Relaxed crystal structures

Rb3IO5 (Cmcm), relaxed in HSE06:
{"group": "Cmcm", "cell": {"a": 9.359, "b": 8.781, "c": 8.775}, "sites": [["Rb", "4c", 0, 0.2135, 0.25], ["Rb", "8e", 0.2624, 0, 0], ["I", "4c", 0, 0.7357, 0.25], ["O", "4c", 0, 0.5281, 0.25], ["O", "8f", 0, 0.1645, 0.5687], ["O", "8g", 0.1978, 0.7368, 0.25]]}

RbClO3 (R3m), relaxed in HSE06:
{"group": "R3m", "cell": {"a": 6.068, "c": 8.827}, "sites": [["Rb", "3a", 0, 0, 0], ["Cl", "3a", 0, 0, 0.4834], ["O", "9b", 0.1306, -0.1306, 0.4202]]}

RbPO3 (Cmc21), relaxed in HSE06:
{"group": "Cmc2_1", "cell": {"a": 6.172, "b": 13.111, "c": 4.531}, "sites": [["Rb", "4a", 0, 0.1582, 0], ["P", "4a", 0, 0.4265, 0.0507], ["O", "4a", 0, 0.4643, 0.3897], ["O", "8b", 0.2072, 0.372, 0.997]]}

RbPO3 (Cc), relaxed in HSE06:
{"group": "Cc", "cell": {"a": 6.028, "b": 13.259, "c": 4.602, "beta": 91.09}, "sites": [["Rb", "4a", 0.9, 0.1471, 0], ["P", "4a", 0.9089, 0.4296, 0.0356], ["O", "4a", -0.0301, 0.4691, 0.359], ["O", "4a", 0.0749, 0.3499, 0.9749], ["O", "4a", 0.6687, 0.4072, 0.0052]]}

RbPO3 (R3m), relaxed in HSE06:
{"group": "R3m", "cell": {"a": 13.272, "c": 6.096}, "sites": [["Rb", "9b", 0.1154, -0.1154, 0.465], ["P", "9b", -0.0739, 0.0739, -0.0331], ["O", "9b", 0.0626, -0.0626, 0.0198], ["O", "9b", -0.1201, 0.1201, 0.1353], ["O", "9b", -0.0895, 0.0895, 0.73]]}

RbOH (Cmc21), relaxed in HSE06:
{"group": "Cmc2_1", "cell": {"a": 4.169, "b": 11.11, "c": 4.217}, "sites": [["Rb", "4a", 0, 0.3604, 0.25], ["O", "4a", 0, 0.1048, 0.2215], ["H", "4a", 0, 0.038, 0.368]]}
